Relaxed point defects in Al3P2As (Cmc21)

Each is one defect in a periodic cell, named by the atoms that it adds and removes. Nearby atoms may have rearranged, and its site needn't be the most stable one. Unless it was free, the lattice is the bulk crystal's, which may come from another functional.

One interstitial H atom (Al36As12HP24, charge +1), loosely relaxed in HSE06:
73
Lattice="-11.7127 0 0 -5.8564 -10.146 0 0 0 12.8345" pbc="T T T"
Al -7.851 -7.867 0.001
Al -13.691 -4.46 -0.001
Al -9.701 -4.486 0.023
Al -7.849 -1.104 0.012
Al -3.854 -1.102 0.021
P -15.352 -7.729 2.294
As -11.752 -7.892 2.38
P -7.906 -7.873 2.397
P -13.648 -4.475 2.382
P -9.742 -4.513 2.405
As -5.861 -4.543 2.388
As -11.7 -1.212 2.373
P -7.831 -1.15 2.397
P -3.898 -1.121 2.403
H -5.008 -8.139 2.54
Al -9.788 -9.054 3.24
Al -11.707 -5.573 3.172
Al -2.014 -2.29 3.242
Al -5.854 -2.214 3.158
Al -13.661 -9.117 3.274
Al -7.856 -5.658 3.265
Al -3.82 -5.551 3.254
Al -9.693 -2.313 3.27
Al -6.304 -9.24 3.369
P -13.666 -9.044 5.631
P -9.746 -9.031 5.615
As -11.706 -5.62 5.616
P -7.812 -5.648 5.632
P -3.881 -5.633 5.617
P -9.738 -2.27 5.635
P -1.961 -2.261 5.617
As -5.849 -2.239 5.606
As -5.864 -9.008 5.703
Al -11.703 -7.943 6.373
Al -15.537 -7.847 6.436
Al -5.853 -4.558 6.376
Al -13.7 -4.477 6.447
Al -11.708 -1.217 6.407
Al -3.857 -1.104 6.447
Al -7.889 -7.851 6.48
Al -9.709 -4.491 6.457
Al -7.848 -1.119 6.459
P -15.609 -7.88 8.811
As -11.712 -7.903 8.817
P -7.833 -7.884 8.847
P -13.676 -4.494 8.818
P -9.75 -4.503 8.831
As -5.865 -4.526 8.82
As -11.712 -1.142 8.847
P -7.828 -1.13 8.828
P -3.896 -1.119 8.821
Al -13.707 -9.051 9.615
Al -9.721 -9.053 9.649
Al -5.856 -8.955 9.578
Al -3.854 -5.651 9.617
Al -11.715 -5.578 9.572
Al -2.006 -2.278 9.645
Al -5.856 -2.2 9.572
Al -7.859 -5.662 9.656
Al -9.711 -2.29 9.657
P -13.634 -9.045 11.99
P -9.73 -9.034 12.027
As -5.825 -8.979 12.044
As -11.699 -5.615 12.024
P -7.809 -5.646 12.037
P -3.866 -5.602 11.99
P -9.733 -2.266 12.037
As -5.848 -2.236 12.024
P -1.957 -2.243 12.022
Al -15.5 -7.827 12.726
Al -11.701 -1.172 12.743
Al -11.694 -7.944 12.757
Al -5.845 -4.563 12.766

One interstitial H atom (Al36As12HP24, atomic moments summing to 0.4 μB), relaxed in HSE06:
73
Lattice="-11.7127 0 0 -5.8564 -10.146 0 0 0 12.8345" pbc="T T T"
Al -15.568 -7.851 0.005
Al -7.845 -7.853 0.003
Al -13.735 -4.456 0.021
Al -9.689 -4.453 0.021
Al -7.849 -1.085 0.004
Al -3.857 -1.082 0.004
P -15.609 -7.872 2.385
As -11.72 -7.893 2.389
P -7.825 -7.877 2.383
P -13.69 -4.489 2.394
P -9.748 -4.486 2.394
As -5.864 -4.513 2.378
As -11.721 -1.139 2.379
P -7.825 -1.105 2.385
P -3.898 -1.1 2.385
Al -5.858 -8.958 3.136
Al -11.716 -5.563 3.141
Al -5.859 -2.185 3.141
Al -13.719 -9.034 3.22
Al -9.714 -9.03 3.219
Al -7.856 -5.658 3.207
Al -3.866 -5.654 3.21
Al -9.713 -2.264 3.213
Al -2.009 -2.267 3.215
P -13.671 -9.012 5.601
P -9.742 -9.008 5.6
As -5.849 -8.996 5.589
As -11.705 -5.605 5.591
P -7.807 -5.643 5.582
P -3.891 -5.638 5.585
P -9.735 -2.244 5.591
As -5.85 -2.229 5.593
P -1.966 -2.246 5.592
Al -11.709 -1.178 6.349
Al -15.568 -7.854 6.425
Al -11.709 -7.928 6.368
Al -7.848 -7.856 6.424
Al -5.852 -4.557 6.35
Al -13.72 -4.47 6.401
Al -9.694 -4.47 6.397
Al -7.85 -1.086 6.431
Al -3.856 -1.084 6.43
P -15.615 -7.878 8.804
P -7.826 -7.881 8.803
As -11.722 -7.848 8.824
P -13.72 -4.494 8.771
P -9.714 -4.494 8.766
As -5.864 -4.515 8.802
As -11.72 -1.147 8.8
P -7.833 -1.107 8.809
P -3.893 -1.107 8.808
Al -11.715 -5.467 9.55
Al -13.71 -9.028 9.623
Al -9.726 -9.028 9.621
Al -5.861 -8.966 9.556
Al -7.853 -5.663 9.627
Al -3.868 -5.66 9.626
Al -9.725 -2.293 9.632
Al -1.996 -2.292 9.636
Al -5.861 -2.183 9.554
H -11.687 -3.998 10.709
P -13.679 -9.014 12.006
P -9.731 -9.01 12.004
As -5.847 -8.998 12.009
As -11.71 -5.587 12.046
P -7.819 -5.636 12.009
P -3.886 -5.633 12.008
P -9.733 -2.247 12.01
As -5.85 -2.226 12.009
P -1.97 -2.25 12.017
Al -11.708 -7.983 12.774
Al -5.855 -4.555 12.759
Al -11.708 -1.183 12.76

One interstitial H atom (Al36As12HP24, charge -1), relaxed in HSE06:
73
Lattice="-11.7127 0 0 -5.8564 -10.146 0 0 0 12.8345" pbc="T T T"
Al -15.544 -7.859 0.02
Al -7.839 -7.861 0.046
Al -13.687 -4.479 0.027
Al -9.696 -4.479 0.046
Al -7.835 -1.09 0.017
Al -3.836 -1.087 0.026
P -15.586 -7.878 2.396
As -11.688 -7.894 2.441
P -7.824 -7.891 2.427
P -13.666 -4.503 2.398
P -9.752 -4.498 2.427
As -5.868 -4.532 2.398
As -11.674 -1.122 2.375
P -7.818 -1.105 2.392
P -3.886 -1.106 2.397
Al -5.853 -2.196 3.134
Al -13.694 -9.035 3.246
Al -5.838 -8.949 3.166
Al -3.851 -5.656 3.215
Al -9.692 -2.275 3.242
Al -1.967 -2.263 3.166
Al -9.701 -9.059 3.314
Al -7.864 -5.67 3.261
Al -11.715 -5.566 3.252
P -1.819 -2.181 5.502
P -13.643 -9.011 5.624
As -5.823 -8.967 5.618
P -7.855 -5.671 5.634
P -3.919 -5.661 5.573
P -9.699 -2.266 5.62
As -5.889 -2.254 5.565
P -9.742 -9.171 5.68
As -11.863 -5.538 5.693
Al -11.65 -7.908 6.329
Al -5.861 -4.568 6.346
Al -7.896 -7.909 6.421
Al -15.534 -7.842 6.436
Al -9.774 -4.511 6.417
Al -11.635 -1.143 6.355
Al -7.829 -1.085 6.435
Al -3.801 -1.436 6.524
Al -14.042 -4.217 6.563
H -3.74 -3.256 7.107
P -15.581 -7.864 8.823
As -11.69 -7.903 8.804
P -7.81 -7.875 8.814
P -9.727 -4.495 8.813
As -5.842 -4.523 8.807
As -11.697 -1.138 8.817
P -7.798 -1.112 8.821
P -13.636 -4.497 8.885
P -3.859 -1.098 8.872
Al -13.684 -9.032 9.643
Al -5.839 -8.949 9.558
Al -7.837 -5.657 9.644
Al -11.675 -5.587 9.583
Al -9.689 -2.279 9.635
Al -5.824 -2.197 9.57
Al -9.695 -9.025 9.657
Al -3.833 -5.64 9.655
Al -1.983 -2.28 9.686
P -13.645 -9.015 12.03
P -9.724 -9.011 12.042
As -5.834 -8.983 12.015
As -11.683 -5.62 12.039
P -7.809 -5.646 12.034
P -3.87 -5.635 12.037
P -9.711 -2.265 12.019
As -5.833 -2.236 12.028
P -1.929 -2.248 12.061
Al -11.685 -7.938 12.821
Al -5.846 -4.566 12.786
Al -11.666 -1.164 12.77
